Relaxed surfaces of O2GaCs (I-42d)

Miller indices refer to the conventional cell with roughly a = 5.9 Å, c = 8.1 Å. A slab's termination, or an adsorbate's site, needn't be the most stable one. Unless it was free, the lattice is the bulk crystal's, which may come from another functional.

A (001) slab (6 Cs, 6 Ga and 12 O atoms), relaxed in r2SCAN+rVV10 with the first 10 atoms held:
24
Lattice="5.8917 0 0 0 5.8917 0 0 0 28.4784" pbc="T T F"
O 4.419 2.489 12.223
O 1.473 3.403 12.223
Cs 0 0 13.231
Ga 2.946 2.946 13.231
O 2.489 1.473 14.239
O 3.403 4.419 14.239
Ga 2.946 0 15.247
Cs 0 2.946 15.247
O 4.419 0.457 16.256
O 1.473 5.435 16.256
O 3.924 0.397 8.484
Cs 2.975 3.122 8.611
Ga 5.364 0.23 9.427
O 0.476 1.55 10.136
O 5.664 4.537 10.235
Cs 2.741 0.02 11.211
Ga 5.891 2.988 11.21
Cs 2.741 2.926 17.268
Ga 5.891 5.849 17.268
O 5.664 4.3 18.243
O 0.476 1.396 18.343
Ga 5.364 2.715 19.051
Cs 2.975 5.716 19.867
O 3.924 2.549 19.994

A (101) slab (12 Cs, 12 Ga and 24 O atoms), relaxed in r2SCAN+rVV10 with the first 18 atoms held:
48
Lattice="5.8917 0 0 0 9.9883 0 0 0 30.6528" pbc="T T F"
O 3.403 4.611 12.948
O 0.457 9.605 12.948
Cs 0 2.928 13.542
Cs 2.946 7.922 13.542
Ga 2.946 4.557 14.732
Ga 0 9.551 14.732
O 4.419 0.646 14.957
O 1.473 5.64 14.957
O 2.489 2.874 15.326
O 5.435 7.868 15.326
O 1.473 0.107 15.695
O 4.419 5.101 15.695
Ga 2.946 1.191 15.921
Ga 0 6.185 15.921
Cs 0 2.819 17.111
Cs 2.946 7.813 17.111
O 3.403 1.136 17.705
O 0.457 6.13 17.705
O 0.451 3.117 8.225
Cs 3.078 2.006 8.353
Cs 0.171 5.885 8.431
Ga 0.055 3.009 9.956
O 4.46 4.151 10.244
O 1.765 9.351 10.292
Ga 3.019 8.101 10.367
O 2.512 6.41 10.552
O 4.746 8.449 10.594
O 5.441 1.412 10.757
O 1.433 3.694 11.032
Ga 2.973 4.66 11.145
Ga 0.119 9.729 11.126
Cs 2.959 1.417 12.279
Cs 0.01 6.217 12.269
Cs 2.956 4.525 18.384
Cs 0.013 9.324 18.374
Ga 3.065 1.012 19.527
Ga 0.027 6.082 19.508
O 4.379 7.047 19.621
O 2.495 9.33 19.896
O 1.8 2.292 20.058
O 5.458 4.331 20.101
Ga 0.073 2.64 20.286
O 4.711 1.39 20.361
O 1.514 6.591 20.409
Ga 3.001 7.732 20.697
Cs 3.117 4.856 22.222
Cs 0.132 8.735 22.299
O 3.397 7.625 22.428

A (110) slab (6 Cs, 6 Ga and 12 O atoms), relaxed in r2SCAN+rVV10:
24
Lattice="5.7983 0 0 -0.1885 5.7952 0 0 0 28.232" pbc="T T F"
O 2.774 4.718 8.357
Cs -0.179 5.697 8.402
Ga 2.898 3.248 9.253
O 4.404 2.393 9.752
O 1.54 2.564 10.228
Ga 5.69 2.849 11.004
Cs 2.846 0.128 11.064
O 5.43 4.574 11.607
O 5.597 1.693 12.439
Ga 5.549 5.752 13.042
Cs 2.797 2.947 13.102
O 1.327 5.448 13.942
O 4.227 5.448 14.29
Cs 5.696 2.947 15.13
Ga 2.65 5.752 15.19
O 2.697 1.693 15.792
O 2.53 4.574 16.625
Cs 5.745 0.128 17.168
Ga 2.791 2.849 17.228
O 4.439 2.564 18.004
O 1.505 2.393 18.48
Ga -0.001 3.248 18.979
Cs 2.72 5.697 19.829
O -0.125 4.718 19.875

A (112) slab (8 Cs, 8 Ga and 16 O atoms), relaxed in r2SCAN+rVV10 with the first 14 atoms held:
32
Lattice="5.7983 0 0 0 8.3322 0 0 0 27.9704" pbc="T T F"
O 1.594 6.967 12.087
O 4.493 7.614 12.087
Ga 0.377 0 12.312
Cs 3.276 2.083 12.312
Cs 0.377 4.166 12.312
Ga 3.276 6.249 12.312
O 0.656 0.718 13.985
O 3.555 5.531 13.985
O 4.588 2.801 14.984
O 1.689 3.448 14.984
Cs 3.37 0 15.209
Ga 0.471 2.083 15.209
Ga 3.37 4.166 15.209
Cs 0.471 6.249 15.209
Cs 0.403 5.383 7.353
O 3.45 5.517 8.16
O 1.5 3.501 9.183
O 4.31 2.684 9.334
Ga 3.23 4.267 9.405
Cs 3.115 8.052 9.41
Ga 0.214 2.426 9.714
O 0.673 1.226 10.942
O 3.419 4.796 11.177
O 0.804 1.095 16.712
O 3.639 4.868 16.929
Ga 3.308 6.411 17.75
O 4.596 7.571 18.047
O 1.624 6.852 18.064
Ga 0.505 0.064 18.212
Cs 0.588 3.683 18.223
O 0.597 1.077 19.672
Cs 3.451 0.835 20.277

A (100) slab (8 Cs, 8 Ga and 16 O atoms), relaxed in r2SCAN+rVV10 with the first 14 atoms held:
32
Lattice="5.8917 0 0 0 8.0656 0 0 0 28.1635" pbc="T T F"
O 1.473 5.041 12.152
Cs 2.946 0 12.609
Cs 0 2.016 12.609
Ga 2.946 4.033 12.609
Ga 0 6.049 12.609
O 4.419 5.041 13.066
O 2.489 3.025 14.082
O 0.457 7.057 14.082
O 4.419 1.008 15.098
Ga 0 0 15.555
Ga 2.946 2.016 15.555
Cs 0 4.033 15.555
Cs 2.946 6.049 15.555
O 1.473 1.008 16.012
Cs 3.093 6.933 7.635
O 0.326 6.763 8.345
O 4.404 0.98 9.149
Cs 0.088 4.235 9.594
Ga 0.027 7.962 9.619
O 1.353 1.245 9.888
Ga 3.046 1.738 9.972
O 3.448 3.042 11.113
O 5.512 7.307 11.306
O 3.326 3.274 16.857
O 5.389 7.074 17.051
Ga 5.792 5.771 18.192
O 1.593 5.278 18.276
Ga 2.919 3.929 18.544
Cs 2.858 0.202 18.569
O 4.434 5.013 19.015
O 2.62 2.73 19.819
Cs 5.745 2.9 20.528

A (103) slab (20 Cs, 20 Ga and 40 O atoms), relaxed in r2SCAN+rVV10 with the first 30 atoms held:
80
Lattice="10.1511 0 0 -3.4196 11.2764 0 0 0 28.6096" pbc="T T F"
Ga 1.387 3.499 12.165
Ga -0.323 9.137 12.165
Cs 4.753 4.52 12.776
Cs 3.043 10.158 12.776
O 1.758 5.151 12.892
O 0.048 10.789 12.892
O 7.423 1.773 13.082
O 5.713 7.412 13.082
O 1.817 2.09 13.272
O 0.107 7.728 13.272
Cs 8.118 5.54 13.388
Cs 6.409 11.178 13.388
Ga 3.043 0.923 13.999
Ga 1.333 6.561 13.999
O 4.593 1.87 14.305
O 2.883 7.509 14.305
Ga 6.409 1.943 14.611
Ga 4.699 7.582 14.611
Cs -0.377 2.964 15.222
Cs -2.087 8.602 15.222
O 6.78 3.595 15.338
O 5.07 9.233 15.338
O 2.294 0.218 15.528
O 0.584 5.856 15.528
O 6.839 0.535 15.717
O 5.129 6.173 15.717
Cs 2.989 3.985 15.833
Cs 1.279 9.623 15.833
Ga 6.355 5.005 16.445
Ga 4.645 10.644 16.445
Cs 9.343 2.35 7.886
Cs -2.366 8.946 7.939
O 5.938 10.846 8.284
O 1.496 4.817 8.403
O -0.044 10.808 8.527
Ga 2.832 4.257 9.317
O 4.612 4.696 9.251
Ga 1.208 9.947 9.344
O 2.971 10.179 9.49
Ga 4.775 10.694 9.625
Ga 6.148 5.158 10.012
Cs -0.374 6.049 10.172
Cs 1.385 0.486 10.308
O 8.171 1.159 10.344
O 6.629 6.842 10.257
Cs 5.08 1.598 10.528
Cs 3.257 7.355 10.562
O 0.721 8.795 10.667
O 2.63 3.266 10.801
O 7.112 3.901 10.805
O 5.275 9.499 10.987
Ga 8.172 2.491 11.551
Ga 6.422 8.215 11.564
O -0.407 3.392 11.808
O -2.123 9.014 11.85
O 9.631 0.308 16.678
O 7.914 5.86 16.84
Ga 1.258 0.383 17.05
Ga -0.443 6.108 17.049
O -0.222 7.818 17.603
O 1.363 2.12 17.848
O 5.478 4.116 17.826
Cs 4.353 1.398 17.949
O 4.007 9.859 17.994
Cs 2.712 7.2 18.052
O -1.439 10.515 18.247
Cs 8.065 2.463 18.38
O 0.159 4.874 18.362
Cs 6.413 8.196 18.428
Ga 1.472 3.715 18.6
Ga -0.413 9.089 18.951
O 1.356 9.659 19.044
Ga 2.889 10.555 19.245
Ga 4.713 4.832 19.281
O 3.007 4.172 19.358
O 6.591 0.8 19.998
O 5.405 6.11 20.188
O -1.365 8.607 20.381
Cs -1.805 5.966 20.702
Cs -2.412 11.043 20.912

A (301) slab (24 Cs, 24 Ga and 48 O atoms), relaxed in r2SCAN+rVV10 with the first 34 atoms held:
96
Lattice="11.7835 0 0 2.9459 12.4519 0 0 0 27.829" pbc="T T F"
O 2.489 9.73 12.006
O 8.381 9.73 12.006
Cs 2.946 4.484 12.245
Cs 8.838 4.484 12.245
O 4.419 7.53 12.516
O 10.311 7.53 12.516
Ga 5.892 6.443 12.722
Ga 11.783 6.443 12.722
O 3.403 1.196 12.96
O 9.295 1.196 12.96
Ga 2.946 8.402 13.199
Ga 8.838 8.402 13.199
O 7.365 7.314 13.404
O 13.256 7.314 13.404
Cs 5.892 10.361 13.676
Cs 11.783 10.361 13.676
O 5.435 5.115 13.914
O 11.326 5.115 13.914
Cs 2.946 12.32 14.153
Cs 8.838 12.32 14.153
O 1.473 2.915 14.425
O 7.365 2.915 14.425
Ga 2.946 1.828 14.63
Ga 8.838 1.828 14.63
O 3.403 9.033 14.869
O 9.295 9.033 14.869
Ga 5.892 3.787 15.107
Ga 11.783 3.787 15.107
O 4.419 2.699 15.313
O 10.311 2.699 15.313
Cs 2.946 5.746 15.584
Cs 8.838 5.746 15.584
O 2.489 0.499 15.823
O 8.381 0.499 15.823
Cs 0.164 0.641 8.302
Cs 6.235 0.682 8.295
O 5.935 6.966 8.746
O 1.94 4.551 8.752
Cs 6.111 9.86 8.841
O 7.872 4.662 8.891
O 10.79 3.653 9.054
O 4.969 3.841 9.083
O 3.282 10.389 9.12
O 9.237 10.382 9.127
Ga 3.276 3.416 9.21
Ga 9.001 3.391 9.249
Ga 6.156 5.345 9.407
Ga 12.14 4.703 9.558
Cs 3.329 7.485 9.663
Cs 8.771 7.511 9.728
Cs 11.953 9.623 9.809
O 8.525 1.88 10.028
O 2.6 2.025 10.092
O 7.499 12.275 10.587
O 13.396 12.221 10.683
Ga 3.056 10.992 10.795
Ga 8.88 11.003 10.778
O 12.097 5.709 10.995
Ga 8.913 0.508 11.295
Ga 3.041 0.553 11.268
O 6.244 5.37 11.258
O 4.447 12.052 11.443
O 10.349 11.961 11.462
Cs 5.946 2.434 11.705
Cs 11.813 2.308 11.825
Cs 5.922 7.919 16.002
Cs 11.841 7.798 16.117
O 13.302 10.708 16.343
O 7.407 10.66 16.407
Ga 3.031 9.728 16.544
O 12.133 4.863 16.568
Ga 8.934 9.672 16.551
O 6.204 4.524 16.834
Ga 5.954 11.685 17.042
Ga 11.883 11.684 17.041
O 4.582 10.41 17.188
O 10.441 10.442 17.195
O 8.516 8.205 17.74
O 2.594 8.362 17.803
Cs 6.082 0.596 18.043
Cs 2.893 2.721 18.109
Cs 9.224 2.744 18.168
Ga 6.235 5.535 18.269
Ga 12.057 4.882 18.42
Ga 9.169 6.798 18.618
Ga 3.1 6.862 18.58
O 6.303 12.304 18.695
O 12.109 12.286 18.715
O 10.862 6.379 18.752
O 4.893 6.6 18.761
Cs 0.208 0.367 18.925
O 1.989 5.569 18.929
O 11.836 3.26 19.077
O 7.818 5.686 19.078
Cs 11.972 9.531 19.531
Cs 6.26 9.596 19.52

A (211) slab (10 Cs, 10 Ga and 20 O atoms), relaxed in r2SCAN+rVV10 with the first 14 atoms held:
40
Lattice="5.7983 0 0 2.6165 9.6396 0 0 0 29.0218" pbc="T T F"
Ga 5.798 3.601 12.573
Cs 5.704 7.114 13.199
O 1.682 3.709 13.318
O 2.526 9.213 13.707
Cs 2.993 0.988 13.825
O 4.581 3.988 13.901
O 2.62 6.321 14.376
Ga 2.899 4.501 14.452
Ga 2.805 8.015 15.078
Cs 5.892 1.888 15.704
O 4.487 8.122 15.823
O 2.714 3.987 16.211
Cs 5.798 5.402 16.33
O 7.386 8.402 16.405
Cs 2.669 7.552 7.96
Cs 5.827 1.629 8.647
O 2.777 0.513 8.724
O 1.611 4.99 8.85
O 5.198 7.17 9.473
Ga 6.027 5.605 9.704
Ga 5.585 8.967 10.045
Cs 2.863 2.786 10.579
O 7.315 8.862 10.79
O 5.432 4.799 11.205
Cs 2.912 6.329 11.417
O 4.42 9.234 11.481
O 5.599 1.927 11.81
Ga 0.087 0.092 11.929
O 2.847 1.115 16.888
Ga 5.702 8.93 16.945
Ga 3.016 2.786 17.586
O 4.73 2.978 18.281
Cs 3.061 6.269 18.374
O 5.257 8.268 18.624
O 1.83 3.214 18.946
Ga 6.011 3.893 19.102
Cs 0.396 0.363 19.498
O 5.655 5.568 19.511
Ga 6.204 7.302 19.798
O 7.648 7.737 20.591
